Relaxed structures from a DFT study of these cases:
- H2 adsorbed on a full inhibitor layer of butanal (bound by butanal + H* → C4H9O*; 3.0 per nm²) on hydroxylated monoclinic ZrO2(-111), with 4.5 bridging OH per nm²
- the reaction C4H9O2* + H2 → C4H10O2 + H* at a full inhibitor layer of butanal (bound by butanal + H* → C4H9O*; 3.0 per nm²) on hydroxylated monoclinic ZrO2(-111), with 4.5 bridging OH per nm²

They can include metastable forms and reference structures, such as a clean host or a free molecule. Learned potentials proposed many of the starting structures, and made any amorphous part.

A slab (C16H44O82Zr36), relaxed in r2SCAN+rVV10 with the first 45 atoms held:
178
Lattice="11.9703 0 0 -4.9808 11.1149 0 0 0 30" pbc="T T F"
H 0.136 2.003 6.001
H 6.455 5.707 6.001
H 0.808 9.414 6
H 7.439 2.711 6.131
H 1.79 6.416 6.131
H -3.862 10.115 6.135
O -0.314 2.757 6.399
O 6.005 6.461 6.4
O 0.357 10.167 6.4
O 7.946 3.331 6.665
O 2.297 7.037 6.664
O -3.355 10.739 6.665
O 10.665 0.424 7.316
O 5.014 4.129 7.315
O -0.636 7.834 7.316
O 4.149 0.677 7.63
O 8.146 0.699 7.563
Zr 9.684 2.355 7.648
O -1.501 4.382 7.631
O 2.496 4.404 7.561
Zr 4.033 6.059 7.648
O -3.155 8.109 7.562
O 4.819 8.087 7.63
Zr -1.617 9.764 7.648
Zr 3.741 2.632 8.046
Zr -1.91 6.337 8.046
Zr 4.411 10.042 8.046
Zr 6.226 0.108 8.101
Zr 0.575 3.813 8.1
Zr 6.894 7.518 8.101
O 1.751 2.014 8.175
O 8.07 5.719 8.178
O 2.42 9.424 8.178
Zr 0.501 0.4 8.405
Zr 6.821 4.106 8.405
Zr 1.17 7.811 8.405
O 5.89 2.14 8.743
O 0.24 5.845 8.743
O 6.559 9.55 8.743
O -0.659 2.231 9.026
O 5.661 5.936 9.027
O 0.01 9.641 9.027
O 8.57 3.07 9.241
O 2.919 6.775 9.241
O -2.731 10.48 9.241
O 3.793 3.025 9.989
O -1.846 6.73 9.978
O 4.474 10.433 9.985
O 6.674 0.184 10.309
O 1.037 3.884 10.315
O 7.345 7.602 10.304
O 0.248 0.322 10.541
O 6.56 4.022 10.538
O 0.915 7.723 10.542
Zr -0.082 5.73 10.844
Zr 5.539 2.041 10.867
Zr 6.224 9.443 10.852
O 4.241 0.46 11.037
O -1.396 4.167 11.037
O 4.914 7.876 11.035
Zr -0.261 2.332 11.157
Zr 6.049 6.034 11.155
Zr 0.403 9.741 11.151
Zr 8.62 3.547 11.251
Zr 2.97 7.247 11.265
Zr -2.682 10.96 11.271
O 9.757 1.733 11.431
O 4.103 5.438 11.444
O -1.553 9.146 11.433
Zr 8.424 0.166 11.568
Zr 2.789 3.854 11.61
Zr -2.88 7.582 11.559
O 8.129 5.576 11.847
O 1.798 1.857 11.91
O 2.477 9.273 11.869
O 7.309 1.991 12.055
O 1.661 5.692 12.084
O -4.001 9.409 12.075
O -1.128 6.604 12.417
O 4.51 2.886 12.464
O 5.214 10.327 12.454
O -0.171 2.816 13.185
O 6.146 6.558 13.161
O 0.49 10.24 13.159
O 8.985 3.659 13.439
O 3.331 7.383 13.489
O -2.35 11.073 13.5
O 8.104 0.077 13.669
O 2.462 3.765 13.735
O -3.211 7.469 13.669
O 6.552 3.909 14.032
Zr 7.859 5.471 13.979
Zr 2.197 9.196 14.014
Zr 1.534 1.771 14.069
O 0.91 7.607 14.192
O 0.251 0.175 14.313
Zr 7.706 2.091 14.307
Zr -1.074 7.011 14.345
Zr 2.086 5.786 14.366
Zr -3.566 9.456 14.358
Zr 5.228 10.752 14.395
Zr 4.575 3.324 14.463
O 5.758 1.486 14.658
Zr -1.272 3.641 14.677
O 0.113 5.202 14.677
Zr 5.065 7.32 14.71
O 6.424 8.896 14.728
Zr -0.577 11.017 14.722
O -1.477 9 14.763
O 9.749 1.63 14.885
O 4.159 5.333 14.854
O -2.359 5.484 15.107
O 3.292 1.754 15.189
O 3.954 9.243 15.166
O 6.726 6.191 15.736
O 1.106 10.003 15.704
O 0.389 2.548 15.757
O 7.735 2.699 16.295
H 5.902 4.683 16.35
O 2.189 6.368 16.339
H 7.22 6.693 16.393
O -3.388 9.714 16.426
H 1.572 10.433 16.427
O 5.622 3.762 16.561
H 6.552 10.938 16.732
H 3.845 8.209 16.796
O 4.245 7.323 16.89
H -1.601 8.843 16.925
O -1.412 10.831 16.92
H 3.023 0.517 16.982
H 9.905 2.723 17.011
O -1.351 3.387 16.961
H 10.058 0.753 17.091
C -0.022 2.754 17.053
C 6.778 3.122 17.184
C -2.275 9.658 17.202
H 5.666 1.321 17.344
C 3.16 6.39 17.286
H 3.698 5.438 17.369
C 10.996 0.373 17.513
H 0.588 3.536 17.525
H -2.583 6.895 17.514
H 7.209 3.903 17.83
H 1.152 8.173 17.805
H 7.973 0.731 18.036
C -0.085 1.536 17.957
C 6.223 1.979 18.018
H 0.942 1.177 18.087
H 2.619 8.98 18.333
H 5.191 9.637 18.298
H 7.62 8.36 18.466
C 2.615 6.838 18.635
C -2.68 7.008 18.598
C 1.905 8.187 18.598
H 5.501 2.396 18.729
C -2.591 9.57 18.68
C 5.695 10.537 18.659
C 7.3 1.2 18.763
H -0.411 1.897 18.94
H 1.905 6.068 18.957
H 8.74 6.136 18.957
H -1.672 6.96 19.02
C -3.391 8.302 18.988
H -3.153 10.456 18.992
H 8.729 2.793 19.193
H -1.647 9.563 19.234
H 6.603 10.217 19.171
H 6.825 0.386 19.318
H 3.433 6.851 19.363
H 5.048 11.015 19.397
C 8.108 2.068 19.725
C 1.264 8.534 19.935
H 0.747 9.494 19.893
H -3.619 8.283 20.058
H 0.532 7.775 20.223
H 8.767 1.466 20.353
H 7.445 2.629 20.389
H 2.011 8.59 20.732

A slab (C16H46O82Zr36), relaxed in r2SCAN+rVV10 with the first 45 atoms held:
180
Lattice="11.9703 0 0 -4.9808 11.1149 0 0 0 30" pbc="T T F"
H 0.136 2.003 6.001
H 6.455 5.707 6.001
H 0.808 9.414 6
H 7.439 2.711 6.131
H 1.79 6.416 6.131
H -3.862 10.115 6.135
O -0.314 2.757 6.399
O 6.005 6.461 6.4
O 0.357 10.167 6.4
O 7.946 3.331 6.665
O 2.297 7.037 6.664
O -3.355 10.739 6.665
O 10.665 0.424 7.316
O 5.014 4.129 7.315
O -0.636 7.834 7.316
O 4.149 0.677 7.63
O 8.146 0.699 7.563
Zr 9.684 2.355 7.648
O -1.501 4.382 7.631
O 2.496 4.404 7.561
Zr 4.033 6.059 7.648
O -3.155 8.109 7.562
O 4.819 8.087 7.63
Zr -1.617 9.764 7.648
Zr 3.741 2.632 8.046
Zr -1.91 6.337 8.046
Zr 4.411 10.042 8.046
Zr 6.226 0.108 8.101
Zr 0.575 3.813 8.1
Zr 6.894 7.518 8.101
O 1.751 2.014 8.175
O 8.07 5.719 8.178
O 2.42 9.424 8.178
Zr 0.501 0.4 8.405
Zr 6.821 4.106 8.405
Zr 1.17 7.811 8.405
O 5.89 2.14 8.743
O 0.24 5.845 8.743
O 6.559 9.55 8.743
O -0.659 2.231 9.026
O 5.661 5.936 9.027
O 0.01 9.641 9.027
O 8.57 3.07 9.241
O 2.919 6.775 9.241
O -2.731 10.48 9.241
O 3.792 3.024 9.99
O -1.844 6.734 9.977
O 4.475 10.437 9.982
O 6.672 0.186 10.306
O 1.039 3.885 10.318
O 7.346 7.601 10.304
O 0.25 0.324 10.54
O 6.559 4.022 10.539
O 0.914 7.722 10.544
Zr -0.082 5.731 10.843
Zr 6.226 9.444 10.848
Zr 5.54 2.041 10.868
O 4.238 0.461 11.031
O -1.397 4.166 11.031
O 4.915 7.877 11.029
Zr -0.261 2.333 11.159
Zr 6.047 6.032 11.155
Zr 0.402 9.744 11.154
Zr 8.621 3.547 11.252
Zr 2.971 7.254 11.262
Zr -2.682 10.962 11.272
O 9.76 1.735 11.436
O 4.101 5.438 11.443
O -1.551 9.146 11.446
Zr 8.42 0.169 11.563
Zr 2.791 3.852 11.612
Zr -2.882 7.581 11.558
O 8.129 5.575 11.85
O 1.797 1.855 11.919
O 2.475 9.28 11.864
O 7.311 1.991 12.055
O 1.661 5.693 12.091
O -4.002 9.413 12.074
O -1.137 6.588 12.416
O 5.212 10.33 12.441
O 4.51 2.883 12.467
O -0.16 2.842 13.185
O 6.144 6.554 13.163
O 0.497 10.268 13.157
O 8.987 3.655 13.446
O 3.338 7.388 13.462
O -2.343 11.072 13.51
O 8.106 0.073 13.667
O 2.464 3.77 13.739
O -3.205 7.476 13.668
O 6.551 3.906 14.032
Zr 7.857 5.469 13.982
Zr 2.205 9.199 14.015
Zr 1.536 1.776 14.08
O 0.897 7.621 14.139
O 0.245 0.188 14.308
Zr 7.713 2.083 14.315
Zr 2.091 5.809 14.337
Zr -1.08 7.019 14.34
Zr -3.571 9.465 14.357
Zr 5.231 10.746 14.376
Zr 4.581 3.323 14.466
O 5.766 1.478 14.655
Zr -1.262 3.656 14.677
O 0.13 5.23 14.716
Zr 5.061 7.321 14.711
O 6.432 8.893 14.712
Zr -0.576 11.012 14.727
O -1.48 8.993 14.815
O 9.757 1.616 14.896
O 4.141 5.334 14.874
O -2.354 5.49 15.102
O 3.979 9.227 15.137
O 3.3 1.758 15.197
O 6.723 6.183 15.728
O 1.118 10.009 15.714
O 0.384 2.585 15.764
O 2.271 6.686 16.231
O 7.758 2.735 16.291
H 5.927 4.666 16.372
H 7.198 6.663 16.415
H 0.905 9.322 16.355
O -3.426 9.82 16.4
O 5.63 3.75 16.581
O -1.402 3.382 16.931
H 4.025 8.287 16.868
C -0.153 2.6 17.035
H 9.773 2.808 16.966
O 4.367 7.376 16.951
H -1.754 8.818 17.025
O -1.39 10.785 16.958
H 3.141 0.518 17.103
H 10.708 0.792 17.065
H 5.645 1.275 17.191
C 6.776 3.072 17.191
C 3.18 6.531 17.231
C -2.362 9.706 17.232
H 3.615 5.524 17.271
H 0.242 5.935 17.303
H 0.413 0.603 17.539
H 2.91 2.551 17.635
H -3.066 7.095 17.615
C -0.458 1.253 17.651
H 0.475 3.206 17.702
H 7.942 0.621 17.762
C 6.21 1.865 17.917
H 7.187 3.8 17.91
H 2.777 2.415 18.358
C 0.168 6.195 18.359
H -0.17 7.234 18.43
H 7.255 8.879 18.357
H 2.261 7.97 18.509
C 7.275 0.985 18.551
C 2.625 6.937 18.584
H 1.064 10.326 18.618
H 5.505 2.22 18.675
C 8.592 7.221 18.657
C -2.775 9.716 18.694
H -0.602 5.563 18.806
H 7.786 6.509 18.85
H 1.837 4.98 18.991
C -3.834 8.644 18.961
H -3.177 10.704 18.951
C 11.08 1.39 19.108
C 1.503 6.022 19.076
H 4.836 10.745 19.103
H 7.892 1.58 19.237
H 10.28 2.135 19.176
H -2.526 6.931 19.274
H 3.451 6.929 19.301
H -1.886 9.552 19.312
C 1.681 10.922 19.296
C 10.603 0.08 19.716
H -0.056 1.791 19.696
H 2.445 10.272 19.727
H 6.435 10.473 19.787
H 7.828 8.701 20.009
H 6.016 0.149 20.11
H 1.36 6.204 20.146
H 10.197 0.231 20.718

A slab (C16H46O82Zr36), relaxed in r2SCAN+rVV10 with the first 45 atoms held:
180
Lattice="11.9703 0 0 -4.9808 11.1149 0 0 0 30" pbc="T T F"
H 0.136 2.003 6.001
H 6.455 5.707 6.001
H 0.808 9.414 6
H 7.439 2.711 6.131
H 1.79 6.416 6.131
H -3.862 10.115 6.135
O -0.314 2.757 6.399
O 6.005 6.461 6.4
O 0.357 10.167 6.4
O 7.946 3.331 6.665
O 2.297 7.037 6.664
O -3.355 10.739 6.665
O 10.665 0.424 7.316
O 5.014 4.129 7.315
O -0.636 7.834 7.316
O 4.149 0.677 7.63
O 8.146 0.699 7.563
Zr 9.684 2.355 7.648
O -1.501 4.382 7.631
O 2.496 4.404 7.561
Zr 4.033 6.059 7.648
O -3.155 8.109 7.562
O 4.819 8.087 7.63
Zr -1.617 9.764 7.648
Zr 3.741 2.632 8.046
Zr -1.91 6.337 8.046
Zr 4.411 10.042 8.046
Zr 6.226 0.108 8.101
Zr 0.575 3.813 8.1
Zr 6.894 7.518 8.101
O 1.751 2.014 8.175
O 8.07 5.719 8.178
O 2.42 9.424 8.178
Zr 0.501 0.4 8.405
Zr 6.821 4.106 8.405
Zr 1.17 7.811 8.405
O 5.89 2.14 8.743
O 0.24 5.845 8.743
O 6.559 9.55 8.743
O -0.659 2.231 9.026
O 5.661 5.936 9.027
O 0.01 9.641 9.027
O 8.57 3.07 9.241
O 2.919 6.775 9.241
O -2.731 10.48 9.241
O 3.794 3.025 9.988
O -1.846 6.73 9.979
O 4.474 10.432 9.985
O 6.674 0.184 10.309
O 1.037 3.885 10.316
O 7.346 7.602 10.305
O 0.248 0.321 10.541
O 6.561 4.022 10.538
O 0.915 7.724 10.542
Zr -0.086 5.734 10.849
Zr 5.541 2.04 10.867
Zr 6.225 9.443 10.852
O 4.241 0.46 11.036
O -1.396 4.167 11.038
O 4.914 7.876 11.034
Zr -0.261 2.331 11.154
Zr 6.05 6.034 11.154
Zr 0.402 9.742 11.152
Zr 8.62 3.547 11.25
Zr 2.971 7.249 11.262
Zr -2.681 10.96 11.27
O 9.756 1.733 11.429
O 4.104 5.438 11.444
O -1.553 9.147 11.434
Zr 8.424 0.166 11.567
Zr 2.79 3.853 11.606
Zr -2.876 7.58 11.566
O 8.129 5.576 11.849
O 1.8 1.856 11.907
O 2.475 9.275 11.87
O 7.309 1.99 12.056
O 1.664 5.694 12.083
O -4.001 9.409 12.077
O -1.128 6.606 12.425
O 4.511 2.883 12.463
O 5.211 10.326 12.454
O -0.173 2.807 13.181
O 6.146 6.559 13.161
O 0.485 10.24 13.162
O 8.983 3.657 13.437
O 3.332 7.386 13.483
O -2.351 11.074 13.5
O 8.102 0.077 13.67
O 2.463 3.762 13.73
O -3.21 7.469 13.677
O 6.55 3.909 14.03
Zr 7.859 5.47 13.979
Zr 2.194 9.197 14.014
Zr 1.533 1.77 14.066
O 0.908 7.608 14.19
O 0.245 0.178 14.309
Zr 7.704 2.092 14.309
Zr 2.088 5.785 14.347
Zr -1.075 7.014 14.367
Zr -3.571 9.46 14.356
Zr 5.225 10.752 14.393
Zr 4.574 3.321 14.461
O 5.758 1.484 14.667
Zr -1.272 3.641 14.668
O 0.121 5.191 14.653
Zr 5.063 7.321 14.706
O 6.42 8.898 14.728
Zr -0.582 11.015 14.728
O -1.484 9.005 14.779
O 9.746 1.631 14.89
O 4.153 5.333 14.851
O -2.36 5.478 15.105
O 3.291 1.755 15.189
O 3.951 9.243 15.166
O 6.72 6.189 15.733
O 1.106 10.001 15.712
O 0.39 2.552 15.755
O 7.732 2.709 16.296
H 5.89 4.692 16.34
O 2.196 6.407 16.323
H 7.206 6.689 16.399
O -3.411 9.753 16.418
H 1.59 10.474 16.395
O 5.616 3.77 16.556
H 0.055 6.866 16.691
H 3.866 8.218 16.795
H 6.572 10.961 16.805
H -0.673 6.917 16.884
O 4.259 7.33 16.896
O -1.424 10.842 16.932
H 3.024 0.537 16.981
C -0.008 2.793 17.049
H 9.92 2.759 17.023
O -1.338 3.424 16.954
H -1.65 8.858 16.958
H 10.084 0.802 17.101
C 6.779 3.146 17.182
C -2.312 9.688 17.214
C 3.164 6.409 17.278
H 5.689 1.336 17.39
H 3.686 5.448 17.355
H 0.608 3.586 17.496
C 11.008 0.429 17.557
H -2.799 6.94 17.574
H 1.377 8.376 17.745
H 7.212 3.942 17.809
C -0.069 1.597 17.981
C 6.236 2.02 18.045
H 8.001 0.794 18.1
H 0.956 1.241 18.118
H 7.484 8.533 18.448
H 5.189 9.722 18.395
H 2.823 9 18.524
C 2.613 6.851 18.626
C 2.02 8.258 18.621
H 5.509 2.448 18.743
C -2.922 7.076 18.652
C -2.66 9.631 18.688
C 5.672 10.642 18.733
C 7.324 1.278 18.813
H 1.831 6.131 18.891
H -0.396 1.981 18.955
H 8.424 6.253 19.008
C -3.548 8.423 18.998
H -3.172 10.553 18.98
H -1.934 6.96 19.107
H 8.734 2.902 19.189
H -1.729 9.575 19.261
H 6.561 10.356 19.295
H 9.974 0.032 19.423
H 6.86 0.476 19.395
H 3.4 6.768 19.382
C 8.122 2.187 19.745
C 1.229 8.551 19.889
H 0.808 9.558 19.873
H 0.399 7.848 19.996
H 8.166 8.442 20.062
H 8.789 1.616 20.392
H 7.453 2.764 20.39
H 1.854 8.462 20.78

A slab (C16H44O82Zr36), relaxed in r2SCAN+rVV10 with the first 45 atoms held:
178
Lattice="11.9703 0 0 -4.9808 11.1149 0 0 0 30" pbc="T T F"
H 0.136 2.003 6.001
H 6.455 5.707 6.001
H 0.808 9.414 6
H 7.439 2.711 6.131
H 1.79 6.416 6.131
H -3.862 10.115 6.135
O -0.314 2.757 6.399
O 6.005 6.461 6.4
O 0.357 10.167 6.4
O 7.946 3.331 6.665
O 2.297 7.037 6.664
O -3.355 10.739 6.665
O 10.665 0.424 7.316
O 5.014 4.129 7.315
O -0.636 7.834 7.316
O 4.149 0.677 7.63
O 8.146 0.699 7.563
Zr 9.684 2.355 7.648
O -1.501 4.382 7.631
O 2.496 4.404 7.561
Zr 4.033 6.059 7.648
O -3.155 8.109 7.562
O 4.819 8.087 7.63
Zr -1.617 9.764 7.648
Zr 3.741 2.632 8.046
Zr -1.91 6.337 8.046
Zr 4.411 10.042 8.046
Zr 6.226 0.108 8.101
Zr 0.575 3.813 8.1
Zr 6.894 7.518 8.101
O 1.751 2.014 8.175
O 8.07 5.719 8.178
O 2.42 9.424 8.178
Zr 0.501 0.4 8.405
Zr 6.821 4.106 8.405
Zr 1.17 7.811 8.405
O 5.89 2.14 8.743
O 0.24 5.845 8.743
O 6.559 9.55 8.743
O -0.659 2.231 9.026
O 5.661 5.936 9.027
O 0.01 9.641 9.027
O 8.57 3.07 9.241
O 2.919 6.775 9.241
O -2.731 10.48 9.241
O 3.792 3.026 9.99
O -1.845 6.73 9.978
O 4.474 10.434 9.984
O 6.674 0.184 10.307
O 1.039 3.884 10.317
O 7.345 7.601 10.303
O 0.249 0.323 10.54
O 6.559 4.022 10.538
O 0.915 7.722 10.543
Zr -0.081 5.729 10.844
Zr 5.538 2.041 10.868
Zr 6.224 9.444 10.851
O 4.24 0.461 11.032
O -1.396 4.166 11.036
O 4.914 7.876 11.035
Zr 0.403 9.743 11.15
Zr -0.261 2.332 11.158
Zr 6.049 6.033 11.153
Zr 8.619 3.546 11.251
Zr 2.97 7.248 11.265
Zr -2.681 10.96 11.27
O 9.758 1.733 11.432
O 4.101 5.438 11.442
O -1.551 9.146 11.438
Zr 8.423 0.167 11.567
Zr 2.79 3.855 11.614
Zr -2.88 7.58 11.558
O 8.129 5.575 11.847
O 1.799 1.855 11.914
O 2.478 9.275 11.867
O 7.309 1.989 12.053
O 1.659 5.694 12.092
O -4.001 9.41 12.072
O -1.125 6.601 12.417
O 4.507 2.886 12.466
O 5.216 10.332 12.452
O -0.169 2.822 13.186
O 6.145 6.555 13.159
O 0.499 10.257 13.153
O 8.981 3.654 13.44
O 3.325 7.384 13.479
O -2.343 11.068 13.504
O 8.106 0.073 13.672
O 2.462 3.767 13.741
O -3.207 7.468 13.666
O 6.545 3.908 14.033
Zr 7.855 5.467 13.979
Zr 2.205 9.201 14.013
Zr 1.539 1.772 14.073
O 0.907 7.613 14.207
O 0.253 0.178 14.313
Zr 7.705 2.086 14.313
Zr -1.079 7.004 14.343
Zr 2.084 5.797 14.368
Zr -3.567 9.454 14.353
Zr 5.233 10.749 14.392
Zr 4.574 3.323 14.467
O 5.757 1.478 14.639
Zr -1.275 3.634 14.677
O 0.118 5.205 14.7
Zr 5.065 7.322 14.707
O 6.431 8.893 14.715
Zr -0.575 11.012 14.719
O -1.475 8.99 14.787
O 9.755 1.629 14.89
O 4.145 5.336 14.863
O -2.36 5.48 15.101
O 3.974 9.227 15.143
O 3.295 1.753 15.198
O 6.726 6.187 15.732
O 1.115 10.02 15.716
O 0.396 2.554 15.755
O 7.734 2.718 16.284
O 2.217 6.51 16.329
H 5.931 4.666 16.365
H 7.214 6.684 16.398
H 0.894 9.332 16.352
O -3.42 9.723 16.415
O 5.62 3.755 16.579
H 3.918 8.227 16.845
O 4.313 7.336 16.91
O -1.425 10.792 16.93
H 6.576 10.941 16.887
H 3.047 0.5 17.012
O -1.32 3.43 16.964
H -1.676 8.809 16.968
H 10.118 0.837 17.116
C 0.013 2.807 17.051
H 9.942 2.766 17.062
H 5.575 1.297 17.204
C 6.76 3.062 17.187
H 3.71 5.437 17.237
C -2.328 9.654 17.214
C 3.206 6.409 17.256
H 0.63 3.608 17.481
H -2.751 6.932 17.548
C 11.022 0.459 17.605
H 7.853 0.553 17.68
C 6.181 1.862 17.915
H 7.18 3.785 17.906
C -0.03 1.62 17.995
H 0.998 1.262 18.11
H 7.467 8.491 18.415
C 7.246 0.948 18.5
H 5.044 9.868 18.508
C 2.716 6.764 18.648
C -2.921 7.045 18.623
H 2.245 7.753 18.592
H 5.511 2.229 18.7
C -2.688 9.599 18.685
H 0.979 10.335 18.652
C 5.629 10.74 18.812
H 1.917 6.054 18.89
H 8.417 6.21 18.934
H -0.329 2.017 18.973
H 5.055 5.131 18.976
C -3.57 8.382 18.975
H -3.213 10.517 18.97
H 7.922 1.528 19.143
H -1.952 6.925 19.115
H -1.763 9.551 19.27
C 1.66 10.909 19.287
H 6.498 10.376 19.363
H 10 0.213 19.502
H 4.537 7.511 19.517
C 3.791 6.74 19.731
H 2.429 10.231 19.665
C 4.486 5.389 19.872
H 3.76 4.587 20.038
H 8.132 8.386 20.036
H 6.063 0.155 20.142
H 5.178 5.391 20.716
H 3.329 7.013 20.684

A slab (C16H44O82Zr36), relaxed in r2SCAN+rVV10 with the first 45 atoms held:
178
Lattice="11.9703 0 0 -4.9808 11.1149 0 0 0 30" pbc="T T F"
H 0.136 2.003 6.001
H 6.455 5.707 6.001
H 0.808 9.414 6
H 7.439 2.711 6.131
H 1.79 6.416 6.131
H -3.862 10.115 6.135
O -0.314 2.757 6.399
O 6.005 6.461 6.4
O 0.357 10.167 6.4
O 7.946 3.331 6.665
O 2.297 7.037 6.664
O -3.355 10.739 6.665
O 10.665 0.424 7.316
O 5.014 4.129 7.315
O -0.636 7.834 7.316
O 4.149 0.677 7.63
O 8.146 0.699 7.563
Zr 9.684 2.355 7.648
O -1.501 4.382 7.631
O 2.496 4.404 7.561
Zr 4.033 6.059 7.648
O -3.155 8.109 7.562
O 4.819 8.087 7.63
Zr -1.617 9.764 7.648
Zr 3.741 2.632 8.046
Zr -1.91 6.337 8.046
Zr 4.411 10.042 8.046
Zr 6.226 0.108 8.101
Zr 0.575 3.813 8.1
Zr 6.894 7.518 8.101
O 1.751 2.014 8.175
O 8.07 5.719 8.178
O 2.42 9.424 8.178
Zr 0.501 0.4 8.405
Zr 6.821 4.106 8.405
Zr 1.17 7.811 8.405
O 5.89 2.14 8.743
O 0.24 5.845 8.743
O 6.559 9.55 8.743
O -0.659 2.231 9.026
O 5.661 5.936 9.027
O 0.01 9.641 9.027
O 8.57 3.07 9.241
O 2.919 6.775 9.241
O -2.731 10.48 9.241
O 3.793 3.025 9.99
O -1.844 6.734 9.977
O 4.475 10.438 9.982
O 6.672 0.187 10.306
O 1.039 3.885 10.318
O 7.346 7.601 10.304
O 0.25 0.324 10.54
O 6.559 4.022 10.539
O 0.914 7.722 10.543
Zr -0.083 5.731 10.843
Zr 6.226 9.444 10.847
Zr 5.539 2.042 10.869
O 4.238 0.461 11.031
O -1.397 4.166 11.03
O 4.915 7.877 11.027
Zr -0.261 2.333 11.158
Zr 6.047 6.033 11.155
Zr 0.402 9.743 11.153
Zr 8.62 3.547 11.253
Zr 2.971 7.254 11.261
Zr -2.681 10.962 11.271
O 9.76 1.735 11.437
O 4.101 5.439 11.444
O -1.55 9.146 11.446
Zr 8.42 0.169 11.563
Zr 2.791 3.852 11.613
Zr -2.882 7.581 11.559
O 8.129 5.575 11.85
O 1.798 1.855 11.917
O 2.475 9.281 11.864
O 7.311 1.991 12.055
O 1.66 5.694 12.092
O -4.002 9.413 12.074
O -1.137 6.588 12.417
O 5.211 10.327 12.441
O 4.509 2.884 12.469
O -0.159 2.845 13.184
O 6.145 6.556 13.162
O 0.498 10.267 13.155
O 8.987 3.655 13.446
O 3.338 7.39 13.461
O -2.342 11.07 13.508
O 8.105 0.074 13.667
O 2.464 3.771 13.74
O -3.204 7.477 13.669
O 6.55 3.907 14.033
Zr 7.857 5.469 13.982
Zr 2.206 9.199 14.014
Zr 1.536 1.775 14.077
O 0.897 7.621 14.141
O 0.244 0.188 14.298
Zr 7.712 2.085 14.318
Zr 2.091 5.81 14.337
Zr -1.08 7.018 14.341
Zr -3.571 9.466 14.357
Zr 5.231 10.748 14.375
Zr 4.578 3.324 14.469
O 5.765 1.479 14.654
Zr -1.262 3.654 14.677
O 0.131 5.23 14.719
Zr 5.061 7.323 14.711
O 6.433 8.896 14.718
Zr -0.574 11.012 14.723
O -1.481 8.992 14.819
O 9.756 1.618 14.897
O 4.141 5.337 14.871
O -2.354 5.489 15.103
O 3.979 9.228 15.137
O 3.297 1.757 15.197
O 6.724 6.184 15.727
O 1.116 10.008 15.713
O 0.381 2.574 15.758
O 2.273 6.687 16.233
O 7.754 2.732 16.296
H 0.903 9.317 16.35
H 5.932 4.67 16.367
H 7.197 6.663 16.416
O -3.422 9.846 16.397
O 5.629 3.756 16.577
O -1.384 3.389 16.936
O 4.37 7.375 16.95
H 4.027 8.285 16.872
H 3.115 0.555 17.022
C -0.146 2.589 17.031
H 9.785 2.825 16.984
H -1.745 8.855 17.026
O -1.394 10.824 16.953
H 10.691 0.795 17.051
H 5.649 1.269 17.173
C 6.767 3.072 17.192
C 3.186 6.526 17.229
C -2.359 9.739 17.231
H 3.623 5.519 17.257
H 0.256 5.891 17.317
H 0.391 0.584 17.54
C -0.473 1.245 17.645
H -3.051 7.127 17.611
H 0.497 3.18 17.699
H 7.936 0.637 17.802
C 6.191 1.865 17.909
H 7.178 3.795 17.916
C 0.188 6.155 18.372
H -0.153 7.194 18.438
H 7.263 8.899 18.36
H 2.266 7.949 18.524
C 7.246 0.995 18.573
H 5.464 2.22 18.649
C 2.638 6.918 18.587
H 1.051 10.323 18.607
C 8.613 7.251 18.655
C -2.771 9.75 18.693
H -0.579 5.523 18.826
H 7.814 6.532 18.854
H 1.871 4.953 18.994
C -3.822 8.671 18.961
H -3.177 10.735 18.951
C 11.052 1.386 19.098
C 1.527 5.991 19.083
H 4.817 10.735 19.087
H 10.248 2.127 19.157
H 7.839 1.594 19.275
H 3.47 6.91 19.298
H -2.5 6.967 19.267
H -1.88 9.592 19.31
C 1.643 10.925 19.301
C 10.575 0.075 19.705
H -0.092 1.794 19.691
H 2.402 10.282 19.752
H 6.41 10.473 19.787
H 7.842 8.724 20.011
H 5.953 0.145 20.096
H 1.387 6.169 20.153
H 10.16 0.228 20.703
